Relaxed surfaces of PdNi3 (Pm-3m)

Miller indices refer to the conventional cell with roughly a = 3.6 Å. A slab's termination, or an adsorbate's site, needn't be the most stable one. Unless it was free, the lattice is the bulk crystal's, which may come from another functional.

A (111) slab (15 Ni and 5 Pd atoms, net moment 14.6 μB), relaxed in r2SCAN:
20
Lattice="5.1028 0 0 2.5514 4.4191 0 0 0 22.6128" pbc="T T F"
Pd 0 0 7.091
Ni 2.551 0.044 7.184
Ni 1.314 2.188 7.184
Ni 3.789 2.188 7.184
Ni 1.271 0.734 9.209
Ni 3.832 0.734 9.209
Pd 5.103 2.946 9.241
Ni 2.551 2.951 9.209
Pd 2.551 1.473 11.306
Ni 5.103 1.473 11.306
Ni 3.827 3.683 11.306
Ni 6.378 3.683 11.306
Pd 0 0 13.372
Ni 3.832 2.212 13.404
Ni 6.374 2.212 13.404
Ni 5.103 4.414 13.404
Ni 1.314 0.758 15.428
Ni 3.789 0.758 15.428
Ni 2.551 2.902 15.428
Pd 5.103 2.946 15.521

A (221) slab (54 Ni and 18 Pd atoms, net moment 51.8 μB), relaxed in r2SCAN:
72
Lattice="5.1028 0 0 0 15.3083 0 0 0 25.1046" pbc="T T F"
Ni 1.195 1.209 7.323
Ni 3.907 1.209 7.323
Pd 2.551 14.399 7.688
Pd 0 6.884 7.752
Ni 0 14.444 7.77
Ni 2.551 6.828 7.874
Ni 1.235 4.738 8.372
Ni 3.868 4.738 8.372
Ni 1.315 12.303 8.403
Ni 3.788 12.303 8.403
Ni 0 2.661 8.9
Pd 2.551 2.662 8.854
Pd 0 10.195 8.87
Ni 2.551 10.244 8.963
Ni 1.295 0.43 9.512
Ni 3.808 0.43 9.512
Ni 1.278 8.102 9.564
Ni 3.824 8.102 9.564
Ni 0 5.988 10.134
Ni 2.551 13.6 10.14
Pd 2.551 5.959 10.207
Pd 0 13.608 10.162
Ni 1.271 3.814 10.747
Ni 3.832 3.814 10.747
Ni 1.273 11.455 10.727
Ni 3.829 11.455 10.727
Pd 0 1.664 11.317
Ni 2.551 1.677 11.305
Ni 0 9.332 11.339
Pd 2.551 9.321 11.367
Ni 1.272 7.228 11.999
Ni 3.831 7.228 11.999
Ni 1.276 14.874 11.95
Ni 3.826 14.874 11.95
Pd 0 5.103 12.552
Ni 2.551 5.103 12.552
Ni 0 12.757 12.552
Pd 2.551 12.757 12.552
Ni 1.272 2.978 13.106
Ni 3.831 2.978 13.106
Ni 1.276 10.64 13.155
Ni 3.826 10.64 13.155
Pd 2.551 0.885 13.738
Ni 0 0.874 13.765
Pd 0 8.542 13.788
Ni 2.551 8.528 13.8
Ni 1.271 6.392 14.358
Ni 3.832 6.392 14.358
Ni 1.273 14.058 14.377
Ni 3.829 14.058 14.377
Pd 2.551 4.247 14.897
Pd 0 11.906 14.942
Ni 0 4.218 14.971
Ni 2.551 11.914 14.964
Ni 1.278 2.104 15.541
Ni 3.824 2.104 15.541
Ni 1.295 9.775 15.592
Ni 3.808 9.775 15.592
Ni 2.551 15.27 16.142
Pd 0 0.011 16.234
Ni 0 7.545 16.204
Pd 2.551 7.544 16.251
Ni 1.235 5.468 16.733
Ni 3.868 5.468 16.733
Ni 1.315 13.21 16.702
Ni 3.788 13.21 16.702
Ni 2.551 3.378 17.23
Ni 0 11.07 17.334
Pd 0 3.322 17.353
Pd 2.551 11.115 17.416
Ni 1.195 8.996 17.782
Ni 3.907 8.996 17.782

A (110) slab (30 Ni and 10 Pd atoms, net moment 28.4 μB), relaxed in r2SCAN:
40
Lattice="5.1028 0 0 0 7.2164 0 0 0 27.0369" pbc="T T F"
Ni 1.354 5.412 7.352
Ni 3.749 5.412 7.352
Pd 0 0.105 8.338
Pd 0 3.503 8.338
Ni 2.551 0.044 8.423
Ni 2.551 3.564 8.423
Ni 1.25 5.412 9.64
Ni 3.853 5.412 9.64
Ni 1.274 1.804 9.731
Ni 3.828 1.804 9.731
Ni 0 3.611 10.945
Ni 0 7.214 10.945
Pd 2.551 3.637 10.965
Pd 2.551 7.188 10.965
Ni 1.279 1.804 12.232
Ni 3.824 1.804 12.232
Ni 1.275 5.412 12.258
Ni 3.827 5.412 12.258
Pd 0 0 13.518
Ni 2.551 0 13.518
Pd 0 3.608 13.518
Ni 2.551 3.608 13.518
Ni 1.275 1.804 14.779
Ni 3.827 1.804 14.779
Ni 1.279 5.412 14.805
Ni 3.824 5.412 14.805
Ni 0 0.003 16.092
Pd 2.551 0.028 16.072
Ni 0 3.606 16.092
Pd 2.551 3.58 16.072
Ni 1.274 5.412 17.306
Ni 3.828 5.412 17.306
Ni 1.25 1.804 17.397
Ni 3.853 1.804 17.397
Ni 2.551 3.653 18.614
Ni 2.551 7.172 18.614
Pd 0 3.713 18.699
Pd 0 7.111 18.699
Ni 1.354 1.804 19.685
Ni 3.749 1.804 19.685

A (100) slab (9 Ni and 3 Pd atoms, net moment 8.4 μB), relaxed in r2SCAN with the first 4 atoms held:
12
Lattice="3.6082 0 0 0 3.6082 0 0 0 23.3005" pbc="T T F"
Pd 0 0 10.748
Ni 1.804 1.804 10.748
Ni 1.804 0 12.552
Ni 0 1.804 12.552
Pd 0 0 7.106
Ni 1.804 1.804 7.324
Ni 1.804 0 8.932
Ni 0 1.804 8.932
Pd 0 0 14.367
Ni 1.804 1.804 14.384
Ni 1.804 0 16.107
Ni 0 1.804 16.107
